Relaxed structures: Cu2SrSnSe4

Hydrostatic pressure was applied to Cu2SrSnSe4. The atoms and the lattice relaxed at each pressure.

Cu2SrSnSe4 (I-42m), relaxed in MS1 (VASP) (doubtful: it relaxed to a cell whose proportions differ from the given one's by over 8%):
{"group": "I-42m", "cell": {"a": 6.56, "c": 9.702}, "sites": [["Cu", "4d", 0, 0.5, 0.25], ["Se", "8i", 0.2169, 0.2169, 0.3378], ["Sn", "2b", 0, 0, 0.5], ["Sr", "2a", 0, 0, 0]]}

Cu2SrSnSe4 (I-42m), relaxed in HSE06 (VASP):
{"group": "I-42m", "cell": {"a": 6.744, "c": 8.962}, "sites": [["Cu", "4d", 0, 0.5, 0.25], ["Se", "8i", 0.2133, 0.2133, 0.3335], ["Sn", "2b", 0, 0, 0.5], ["Sr", "2a", 0, 0, 0]]}

Cu2SrSnSe4 (I-42m), relaxed in TPSSh (VASP):
{"group": "I-42m", "cell": {"a": 6.833, "c": 8.506}, "sites": [["Cu", "4d", 0, 0.5, 0.25], ["Se", "8i", 0.2127, 0.2127, 0.3242], ["Sn", "2b", 0, 0, 0.5], ["Sr", "2a", 0, 0, 0]]}

Cu2SrSnSe4 (I-42m), at 2 GPa, relaxed in r2SCAN (VASP):
{"group": "I-42m", "cell": {"a": 6.761, "c": 8.353}, "sites": [["Cu", "4d", 0, 0.5, 0.25], ["Se", "8i", 0.2138, 0.2138, 0.323], ["Sn", "2b", 0, 0, 0.5], ["Sr", "2a", 0, 0, 0]]}

Cu2SrSnSe4 (I-42m), at 2 GPa, relaxed in PBEsol (VASP):
{"group": "I-42m", "cell": {"a": 6.733, "c": 8.105}, "sites": [["Cu", "4d", 0, 0.5, 0.25], ["Se", "8i", 0.2153, 0.2153, 0.316], ["Sn", "2b", 0, 0, 0.5], ["Sr", "2a", 0, 0, 0]]}

Cu2SrSnSe4 (I-42m), at 2 GPa, relaxed in MS1 (VASP):
{"group": "I-42m", "cell": {"a": 6.747, "c": 8.435}, "sites": [["Cu", "4d", 0, 0.5, 0.25], ["Se", "8i", 0.2137, 0.2137, 0.3213], ["Sn", "2b", 0, 0, 0.5], ["Sr", "2a", 0, 0, 0]]}

Cu2SrSnSe4 (I-42m), at 2 GPa, relaxed in HSE06 (VASP):
{"group": "I-42m", "cell": {"a": 6.788, "c": 8.339}, "sites": [["Cu", "4d", 0, 0.5, 0.25], ["Se", "8i", 0.2124, 0.2124, 0.3248], ["Sn", "2b", 0, 0, 0.5], ["Sr", "2a", 0, 0, 0]]}

Cu2SrSnSe4 (I-42m), at 2 GPa, relaxed in TPSSh (VASP):
{"group": "I-42m", "cell": {"a": 6.822, "c": 8.13}, "sites": [["Cu", "4d", 0, 0.5, 0.25], ["Se", "8i", 0.2134, 0.2134, 0.3194], ["Sn", "2b", 0, 0, 0.5], ["Sr", "2a", 0, 0, 0]]}

Cu2SrSnSe4 (I-42m), at 4 GPa, relaxed in r2SCAN (VASP):
{"group": "I-42m", "cell": {"a": 6.748, "c": 8.068}, "sites": [["Cu", "4d", 0, 0.5, 0.25], ["Se", "8i", 0.2143, 0.2143, 0.3196], ["Sn", "2b", 0, 0, 0.5], ["Sr", "2a", 0, 0, 0]]}

Cu2SrSnSe4 (I-42m), at 4 GPa, relaxed in PBEsol (VASP):
{"group": "I-42m", "cell": {"a": 6.717, "c": 7.84}, "sites": [["Cu", "4d", 0, 0.5, 0.25], ["Se", "8i", 0.2162, 0.2162, 0.3129], ["Sn", "2b", 0, 0, 0.5], ["Sr", "2a", 0, 0, 0]]}

Cu2SrSnSe4 (I-42m), at 4 GPa, relaxed in MS1 (VASP):
{"group": "I-42m", "cell": {"a": 6.732, "c": 8.138}, "sites": [["Cu", "4d", 0, 0.5, 0.25], ["Se", "8i", 0.2143, 0.2143, 0.3176], ["Sn", "2b", 0, 0, 0.5], ["Sr", "2a", 0, 0, 0]]}

Cu2SrSnSe4 (I-42m), at 4 GPa, relaxed in HSE06 (VASP):
{"group": "I-42m", "cell": {"a": 6.776, "c": 8.035}, "sites": [["Cu", "4d", 0, 0.5, 0.25], ["Se", "8i", 0.2129, 0.2129, 0.3208], ["Sn", "2b", 0, 0, 0.5], ["Sr", "2a", 0, 0, 0]]}

Cu2SrSnSe4 (I-42m), at 4 GPa, relaxed in TPSSh (VASP):
{"group": "I-42m", "cell": {"a": 6.795, "c": 7.887}, "sites": [["Cu", "4d", 0, 0.5, 0.25], ["Se", "8i", 0.2145, 0.2145, 0.3168], ["Sn", "2b", 0, 0, 0.5], ["Sr", "2a", 0, 0, 0]]}

Cu2SrSnSe4 (I-42m), at 6 GPa, relaxed in r2SCAN (VASP):
{"group": "I-42m", "cell": {"a": 6.731, "c": 7.851}, "sites": [["Cu", "4d", 0, 0.5, 0.25], ["Se", "8i", 0.215, 0.215, 0.3168], ["Sn", "2b", 0, 0, 0.5], ["Sr", "2a", 0, 0, 0]]}

Cu2SrSnSe4 (I-42m), at 6 GPa, relaxed in PBEsol (VASP):
{"group": "I-42m", "cell": {"a": 6.699, "c": 7.622}, "sites": [["Cu", "4d", 0, 0.5, 0.25], ["Se", "8i", 0.2175, 0.2175, 0.31], ["Sn", "2b", 0, 0, 0.5], ["Sr", "2a", 0, 0, 0]]}

Cu2SrSnSe4 (I-42m), at 6 GPa, relaxed in MS1 (VASP):
{"group": "I-42m", "cell": {"a": 6.714, "c": 7.913}, "sites": [["Cu", "4d", 0, 0.5, 0.25], ["Se", "8i", 0.2151, 0.2151, 0.3149], ["Sn", "2b", 0, 0, 0.5], ["Sr", "2a", 0, 0, 0]]}

Cu2SrSnSe4 (I-42m), at 6 GPa, relaxed in HSE06 (VASP):
{"group": "I-42m", "cell": {"a": 6.752, "c": 7.827}, "sites": [["Cu", "4d", 0, 0.5, 0.25], ["Se", "8i", 0.2138, 0.2138, 0.3185], ["Sn", "2b", 0, 0, 0.5], ["Sr", "2a", 0, 0, 0]]}

Cu2SrSnSe4 (I-42m), at 6 GPa, relaxed in TPSSh (VASP):
{"group": "I-42m", "cell": {"a": 6.766, "c": 7.702}, "sites": [["Cu", "4d", 0, 0.5, 0.25], ["Se", "8i", 0.2155, 0.2155, 0.3151], ["Sn", "2b", 0, 0, 0.5], ["Sr", "2a", 0, 0, 0]]}
